Relaxed structures: amorphous W55Ir40Au5

A learned potential made each cell by melting and quenching, and DFT then relaxed it at 0 K.

A cell of the glass, with its volume free (Au5Ir39W54), relaxed in r2SCAN:
98
Lattice="11.5901 0 0 0 11.5901 0 0 0 11.5901" pbc="T T T"
Ir 3.321 11.062 0.008
W 6.77 8.359 0.115
Ir 1.487 7.451 0.219
Ir 6.063 1.871 0.346
W 2.965 2.06 0.363
Ir 7.133 4.467 0.394
Ir 10.034 0.259 0.618
W 0.161 3.139 0.91
W 2.55 4.744 1.022
Ir 7.337 11.003 1
Ir 1.001 0.503 1.061
W 8.583 2.238 1.225
W 10.632 7.655 1.19
Ir 5.369 6.342 1.255
W 4.87 9.526 1.501
Ir 2.174 9.501 1.69
W 9.774 4.651 1.863
W 7.995 6.683 2.077
W 3.213 7.212 2.261
Au 4.213 0.518 2.401
W 4.535 3.363 2.434
W 0.519 5.922 2.403
W 11.09 10.147 2.385
Ir 8.555 9.081 2.621
W 7.055 4.304 2.842
W 6.633 1.655 2.941
W 2.166 2.303 2.955
W 11.138 1.237 3.148
W 8.831 0.186 3.23
Au 5.971 7.97 3.474
W 6.366 10.661 3.529
Ir 0.009 3.711 3.63
Ir 0.813 8.161 3.582
Ir 1.686 11.244 3.556
Ir 2.547 4.888 3.7
Ir 8.967 2.829 4.004
W 3.75 9.734 4.089
W 4.918 5.475 4.249
W 10.026 7.85 4.496
Ir 9.867 5.292 4.788
Ir 3.003 7.392 4.797
Au 7.457 6.163 4.941
Ir 6.199 3.16 5.025
W 4.652 0.735 5.163
W 8.56 9.946 5.205
Ir 11.411 10.156 5.17
Ir 1.357 1.77 5.296
W 0.75 5.789 5.397
W 3.679 3.165 5.541
Ir 10.04 0.734 5.589
W 7.415 0.804 5.73
Ir 6.018 9.729 5.874
W 2.4 11.13 6.034
W 10.791 3.169 6.071
Ir 5.282 7.259 6.175
Ir 3.193 5.455 6.478
W 0.977 8.136 6.485
W 8.31 3.87 6.573
W 7.767 8.001 6.855
Ir 3.426 9.019 6.933
Ir 1.515 3.598 7.285
W 6.07 5.056 7.316
W 10.17 6.466 7.267
W 10.149 9.183 7.294
Ir 5.751 2.252 7.485
W 3.042 1.497 7.593
Ir 5.158 11.266 7.65
Au 11.581 1.252 7.861
Ir 8.704 1.761 7.898
W 7.795 10.75 7.921
W 0.906 10.296 8.072
W 0.945 5.965 8.241
W 4.139 6.943 8.432
Ir 10.664 4.059 8.485
W 4.093 4.046 8.598
Ir 8.248 5.521 8.694
Ir 5.946 8.872 8.98
Ir 1.951 8.179 9.22
W 3.366 10.414 9.169
W 8.416 8.326 9.339
W 10.173 10.793 9.464
W 6.82 3.237 9.597
Ir 4.313 1.43 9.842
W 1.588 3.379 9.892
Ir 10.963 7.797 9.875
Ir 1.578 0.645 9.981
W 5.967 6.229 10.114
Au 8.034 0.84 10.297
Ir 2.771 5.802 10.268
W 10.888 1.879 10.406
W 5.735 10.847 10.649
Ir 9.326 3.84 10.748
Ir 4.059 8.203 10.907
W 0.048 5.343 11.037
W 0.613 9.884 11.102
W 4.623 4.018 11.185
W 8.875 6.415 11.244
W 9.3 9.437 11.564

A cell of the glass, with its volume free (Au5Ir39W54), relaxed in r2SCAN:
98
Lattice="11.5804 0 0 0 11.5804 0 0 0 11.5804" pbc="T T T"
Au 10.892 3.126 0.147
Ir 9.166 9.059 0.43
W 2.834 6.766 0.606
Ir 5.553 3.336 0.741
W 7.92 2.499 0.842
Ir 2.698 4.065 0.804
Ir 0.05 7.808 0.805
Ir 1.758 9.979 0.836
Ir 7.531 5.314 0.962
W 0.38 5.337 1.446
W 6.799 9.576 1.396
Ir 4.313 10.885 1.464
W 2.046 0.907 1.674
W 9.399 6.81 1.936
Ir 4.755 8.194 1.884
W 10.941 10.206 1.898
Ir 8.524 11.472 1.891
W 4.909 5.556 2.016
Au 10.894 1.379 2.095
Au 9.577 4.03 2.43
Ir 5.947 1.298 2.462
W 3.828 2.897 2.798
W 2.229 8.092 2.824
Ir 1.169 3.15 2.919
Ir 6.958 6.936 3.036
Ir 2.481 5.441 3.073
W 6.821 4.04 3.243
Ir 8.782 9.069 3.161
Ir 1.391 10.476 3.444
W 8.34 1.887 3.56
Ir 3.62 0.521 3.807
W 11.211 8.202 3.787
W 4.857 9.838 3.912
W 11.196 5.434 4.021
W 10.152 11.439 4.22
W 4.387 7.071 4.259
Ir 7.099 11.039 4.278
W 10.828 2.691 4.809
Ir 4.528 4.366 4.761
W 1.249 0.984 4.908
W 5.857 2.042 4.902
W 9.024 6.857 4.961
Ir 6.856 8.491 5.135
Ir 8.751 4.262 5.155
Ir 1.559 6.771 5.156
W 1.819 4.069 5.295
W 6.518 5.878 5.674
W 2.688 9.039 5.686
Ir 0.189 9.931 5.713
W 9.057 9.733 5.833
W 8.214 1.173 6.03
Ir 3.409 2.124 5.972
W 4.224 11.12 6.295
W 11.387 5.357 6.657
Ir 3.695 6.165 6.67
W 4.999 8.397 6.773
W 10.707 0.487 6.89
Ir 10.505 7.891 7.079
W 6.845 10.43 7.231
Ir 1.88 0.034 7.285
Ir 5.754 1.286 7.346
W 0.956 2.571 7.314
W 9.848 2.918 7.291
Au 7.241 3.636 7.365
W 4.618 3.897 7.519
Ir 1.48 7.337 7.707
W 7.949 8.044 7.68
Au 9.076 5.628 8.238
W 2.215 4.699 8.323
Ir 6.049 6.108 8.329
W 0.531 9.748 8.293
Ir 3.204 9.523 8.409
Ir 9.506 10.205 8.475
W 3.368 1.845 8.649
W 8.058 0.899 8.702
Ir 11.217 3.997 9.176
W 3.579 6.893 9.249
Ir 5.73 8.632 9.209
W 11.352 1.122 9.385
W 5.105 11.216 9.389
Ir 5.863 2.332 9.75
W 10.331 7.996 9.803
Ir 8.904 2.931 9.89
W 7.03 4.594 10.206
W 7.592 9.991 10.196
W 2.172 11.393 10.157
W 1.678 2.798 10.347
W 4.16 4.431 10.255
Ir 1.62 8.363 10.254
W 7.838 7.234 10.398
W 1.056 5.811 10.473
Ir 11.284 10.364 10.756
Ir 9.977 5.73 11.043
W 9.301 0.386 11.112
W 4 9.155 11.073
Ir 5.411 6.789 11.203
W 3.852 1.583 11.434
W 6.373 0.346 11.558

A cell of the glass, with its volume free (Au5Ir41W56), relaxed in r2SCAN:
102
Lattice="11.7327 0 0 0 11.7327 0 0 0 11.7327" pbc="T T T"
Ir 9.054 2.066 0.069
W 11.372 8.912 0.407
Ir 1.273 11.295 0.463
Ir 5.058 0.66 0.639
Ir 10.14 4.415 0.631
W 8.867 9.407 0.578
W 3.592 10.096 0.765
W 11.513 2.06 1.002
Ir 6.305 10.103 0.955
W 7.637 4.651 1.218
W 2.412 5.59 1.343
W 7.062 7.424 1.251
W 9.746 6.807 1.547
Ir 5.073 5.764 1.679
Ir 8.632 0.015 1.829
W 5.17 2.854 2.035
Ir 2.358 3.018 2.069
Ir 0.609 7.175 2.339
W 1.371 9.634 2.527
W 2.958 0.354 2.575
W 7.745 2.443 2.604
W 0.125 4.332 2.579
W 3.287 7.706 2.614
Au 11.261 11.586 2.559
Ir 10.311 8.991 3.039
W 6.245 0.274 3.063
W 7.674 9.467 3.121
W 4.582 9.95 3.192
Ir 9.308 4.656 3.41
Ir 10.176 2.15 3.488
Ir 3.903 4.598 3.724
Ir 8.221 6.99 3.72
Ir 5.694 7.676 3.654
W 6.588 5.035 3.817
W 10.81 6.666 4.256
W 3.142 2.211 4.412
W 1.598 5.398 4.445
W 8.986 11.387 4.375
Ir 5.727 2.55 4.599
Au 0.611 1.158 4.773
W 2.341 10.731 4.8
Ir 1.708 8.02 4.871
Ir 4.587 0.186 5.102
W 8.242 3.094 5.323
Au 11.473 10.137 5.253
W 11.072 3.83 5.374
W 4.138 6.44 5.452
Ir 9.117 8.636 5.518
W 6.635 9.977 5.499
Ir 4.097 9.075 5.847
W 7.1 0.696 6.019
W 8.932 5.704 6.101
W 6.607 7.251 6.092
Ir 9.968 1.302 6.184
Ir 1.819 3.408 6.164
W 5.943 4.523 6.426
Ir 11.671 6.566 6.645
Ir 2.341 0.719 6.826
Ir 4.554 2.304 7.084
W 9.069 10.718 7.066
W 2.334 7.201 7.35
Ir 1.882 9.808 7.381
W 3.394 4.816 7.482
W 9.522 3.574 7.644
W 10.989 8.91 7.644
W 4.728 11.216 7.625
W 0.246 2.336 7.791
Ir 5.948 8.999 7.928
W 11.585 11.527 7.896
Au 8.467 7.88 8.117
Au 7.173 2.383 8.155
Ir 7.341 5.438 8.306
W 0.885 4.841 8.697
Ir 10.17 5.848 8.741
W 4.889 6.751 8.67
Ir 7.177 11.317 8.713
W 9.557 1.136 9.104
W 5.171 3.894 9.214
Ir 2.667 2.786 9.313
W 2.643 11.724 9.272
W 0.59 7.489 9.407
W 3.265 8.81 9.41
Ir 4.933 1.256 9.634
W 9.471 9.892 9.72
Ir 0.686 10.008 9.879
Ir 10.735 3.389 10.016
Ir 0.486 1.173 10.142
W 2.866 5.882 10.158
W 8.314 4.127 10.269
W 7.032 8.711 10.336
Ir 5.043 10.402 10.275
W 8.91 6.726 10.85
W 6.138 5.786 10.892
W 7.34 0.263 11.113
Ir 6.376 2.817 11.443
Ir 1.238 3.849 11.387
W 10.418 11.552 11.433
Ir 3.953 4 11.602
Ir 0.016 6.299 11.553
W 4.804 7.912 11.603
W 2.79 1.575 11.717
Ir 2.113 8.001 11.703

A cell of the glass, with its volume free (Au5Ir39W54), relaxed in r2SCAN:
98
Lattice="11.5749 0 0 0 11.5749 0 0 0 11.5749" pbc="T T T"
W 4.951 1.413 0.151
W 4.472 4.097 0.156
W 6.727 7.354 0.152
W 9.607 7.179 0.409
Ir 2.34 2.477 0.486
W 4.102 9.17 0.672
Ir 2.225 5.166 1.071
W 11.431 2.722 1.279
Au 9.353 4.573 1.266
W 8.588 9.393 1.44
Ir 6.523 4.93 1.499
W 1.738 7.906 1.502
Ir 10.982 0.228 1.724
Au 6.948 0.005 1.853
Ir 8.787 1.993 1.874
W 4.672 6.615 1.914
W 1.685 10.427 2.071
Ir 6.194 8.824 2.285
Ir 5.714 2.415 2.378
W 11.42 6.368 2.43
W 4.264 11.304 2.378
W 8.26 6.81 2.579
Ir 3.45 3.554 2.696
W 1.825 1.449 2.869
W 10.773 8.869 2.854
Ir 0.838 4.013 3.392
Ir 3.68 8.738 3.38
W 7.709 3.856 3.457
W 2.571 6.115 3.452
Au 9.051 11.15 3.589
W 10.488 2.024 3.854
Ir 9.999 4.818 3.961
Ir 5.28 5.136 4.134
Ir 0.249 11.194 4.211
W 4.238 1.459 4.339
Ir 8.084 8.689 4.38
W 5.849 10.426 4.402
W 7.356 1.467 4.532
W 1.283 8.408 4.495
W 5.719 7.619 4.654
W 2.816 10.758 4.884
W 10.191 7.181 4.965
W 2.909 4.106 5.19
Ir 7.823 5.981 5.377
Ir 1.755 1.58 5.547
Ir 0.91 5.839 5.711
W 10.146 9.739 5.665
W 6 3.29 5.764
Ir 11.325 3.423 5.913
W 8.799 3.46 5.853
W 3.42 6.949 5.861
W 9.847 0.865 6.199
Ir 7.806 10.758 6.18
Ir 5.412 0.39 6.408
Ir 0.6 10.918 6.752
W 5.063 9.367 6.912
Ir 3.92 2.437 6.965
Au 0.142 8.058 7.108
Ir 6.069 6.908 7.168
Ir 2.526 9.146 7.168
Ir 9.808 5.903 7.325
W 4.5 4.909 7.371
W 8.469 8.371 7.377
W 3.025 0.091 7.492
Ir 1.746 3.698 7.537
W 7.36 1.738 7.692
W 7.372 4.483 7.812
W 0.436 1.533 8.051
W 9.941 3.31 8.215
W 0.858 5.861 8.51
Ir 3.576 7.158 8.462
W 10.4 10.153 8.602
W 7.461 10.757 8.688
Ir 9.5 0.891 8.973
W 5.182 0.408 9.081
Ir 5.338 3.032 9.316
Ir 7.94 6.554 9.344
W 5.981 8.397 9.337
Ir 1.371 10.739 9.326
W 10.359 7.663 9.37
W 2.79 1.873 9.508
Ir 3.099 4.693 9.585
W 3.768 9.764 9.578
Ir 5.519 5.71 9.784
W 1.485 8.202 9.852
W 9.931 5.138 10.094
Au 0.607 3.596 10.22
Ir 8.486 9.057 10.412
Ir 7.28 1.478 10.54
W 0.218 0.811 10.845
W 7.335 4.113 10.81
Ir 9.657 2.668 10.902
W 3.605 6.92 11.112
Ir 6.174 10.421 11.07
Ir 0.463 6.348 11.207
W 9.235 11.433 11.386
W 11.26 9.426 11.537
Ir 2.86 11.419 11.486

A cell of the glass, with its volume free (Au5Ir41W56), relaxed in r2SCAN:
102
Lattice="11.727 0 0 0 11.727 0 0 0 11.727" pbc="T T T"
W 5.212 6.864 0.036
W 7.27 4.987 0.086
Ir 7.88 9.651 0.143
Ir 4.579 4.341 0.257
W 9.292 3.439 0.465
W 2.057 6.085 0.467
Au 8.437 0.852 0.629
Au 11.357 1.45 0.701
W 0.787 8.744 0.702
W 10.94 6.374 0.883
Ir 8.131 7.182 0.947
W 2.26 1.077 1.132
Ir 3.451 8.528 1.142
W 0.016 3.951 1.492
Ir 10.157 8.83 1.576
W 4.88 1.857 1.651
Ir 4.449 10.946 1.779
W 2.726 3.614 1.938
W 5.884 8.531 2.044
W 7.26 2.998 2.23
Ir 1.896 10.47 2.279
W 6.348 5.663 2.475
W 3.814 6.006 2.469
Au 7.083 11.072 2.451
W 8.851 4.987 2.766
Ir 9.792 2.22 2.883
W 11.037 11.562 2.994
Ir 1.222 5.747 3.087
Ir 0.888 2.073 3.301
Ir 10.428 6.9 3.451
W 2.377 8.052 3.471
Ir 4.944 3.58 3.594
W 3.383 0.988 3.657
W 9.094 9.633 3.69
Ir 7.775 7.526 3.919
Ir 0.039 9.171 3.859
W 11.044 4.231 4.1
Ir 6.264 1.314 4.177
Ir 3.849 10.038 4.22
Ir 5.187 7.447 4.299
W 2.595 3.809 4.533
Ir 8.704 0.257 4.57
W 1.333 11.377 4.695
W 8.281 2.928 4.983
Ir 6.771 5.233 5.01
W 6.323 10.136 4.972
Ir 2.905 6.216 5.28
W 10.88 1.698 5.373
W 0.336 6.824 5.448
W 9.277 5.658 5.574
W 9.9 8.248 5.818
W 4.724 2.352 5.941
Ir 1.838 1.807 5.998
Ir 1.786 9.075 6.007
W 10.835 10.772 6.016
W 0.522 4.321 6.331
W 7.014 7.587 6.437
W 3.782 11.405 6.387
W 4.253 8.423 6.452
W 8.331 10.281 6.703
W 6.439 0.493 6.767
W 5.13 5.49 6.975
Ir 6.941 3.512 7.094
Ir 9.719 3.677 7.241
Ir 3.073 4.065 7.152
Ir 9.118 0.966 7.316
Ir 1.293 11.286 7.599
W 2.132 6.756 7.83
W 10.68 6.115 7.943
W 0.124 8.519 7.882
W 11.598 1.895 8.009
W 6.087 9.65 8.019
Ir 8.076 5.803 8.066
Ir 8.959 8.35 8.29
W 2.585 1.723 8.539
W 3.157 9.669 8.542
Au 4.993 2.83 8.742
Ir 10.463 10.696 8.682
Ir 1.064 4.373 8.79
Ir 4.848 7.358 8.776
Ir 4.641 0.032 8.976
Ir 7.116 1.14 9.225
W 8.227 3.497 9.437
W 8.074 10.652 9.588
Ir 5.959 5.138 9.661
W 3.3 5.149 9.833
W 9.823 1.433 9.934
W 7.232 7.549 10.029
Ir 0.817 9.714 10.108
W 0.969 0.63 10.21
W 0.489 6.532 10.16
W 11.029 3.706 10.352
W 2.851 7.889 10.4
Ir 9.447 5.791 10.506
W 10.105 8.351 10.596
Ir 5.319 9.433 10.582
Ir 3.862 1.623 10.906
Ir 1.795 3.34 11.207
W 3.019 10.801 11.192
Ir 6.387 2.571 11.336
Au 10.453 10.86 11.54
W 5.957 11.679 11.567
